Relaxed structures: MgBe3Po4

In MgBe3Po4, every Be atom was replaced by Zn or Cd. Each began in the structure of MgBe3Po4, and the atoms and the lattice relaxed within its symmetry.

MgBe3Po4 (P-43m), relaxed in BEEF-vdW (VASP):
{"group": "P-43m", "cell": {"a": 6.137}, "sites": [["Be", "3c", 0, 0.5, 0.5], ["Mg", "1a", 0, 0, 0], ["Po", "4e", 0.2652, 0.2652, 0.2652]]}

MgZn3Po4 (P-43m), relaxed in PBEsol (our DFT code):
{"group": "P-43m", "cell": {"a": 6.373}, "sites": [["Mg", "1a", 0, 0, 0], ["Po", "4e", 0.2577, 0.2577, 0.2577], ["Zn", "3c", 0, 0.5, 0.5]]}

MgZn3Po4 (P-43m), relaxed in r2SCAN (our DFT code):
{"group": "P-43m", "cell": {"a": 6.412}, "sites": [["Mg", "1a", 0, 0, 0], ["Po", "4e", 0.2569, 0.2569, 0.2569], ["Zn", "3c", 0, 0.5, 0.5]]}

MgZn3Po4 (P-43m), relaxed in BEEF-vdW (VASP):
{"group": "P-43m", "cell": {"a": 6.547}, "sites": [["Mg", "1a", 0, 0, 0], ["Po", "4e", 0.2555, 0.2555, 0.2555], ["Zn", "3c", 0, 0.5, 0.5]]}

MgCd3Po4 (P-43m), relaxed in PBEsol (our DFT code):
{"group": "P-43m", "cell": {"a": 6.677}, "sites": [["Cd", "3c", 0, 0.5, 0.5], ["Mg", "1a", 0, 0, 0], ["Po", "4e", 0.2488, 0.2488, 0.2488]]}

MgCd3Po4 (P-43m), relaxed in r2SCAN (our DFT code):
{"group": "P-43m", "cell": {"a": 6.729}, "sites": [["Cd", "3c", 0, 0.5, 0.5], ["Mg", "1a", 0, 0, 0], ["Po", "4e", 0.2476, 0.2476, 0.2476]]}

MgCd3Po4 (P-43m), relaxed in BEEF-vdW (VASP):
{"group": "P-43m", "cell": {"a": 6.865}, "sites": [["Cd", "3c", 0, 0.5, 0.5], ["Mg", "1a", 0, 0, 0], ["Po", "4e", 0.2464, 0.2464, 0.2464]]}
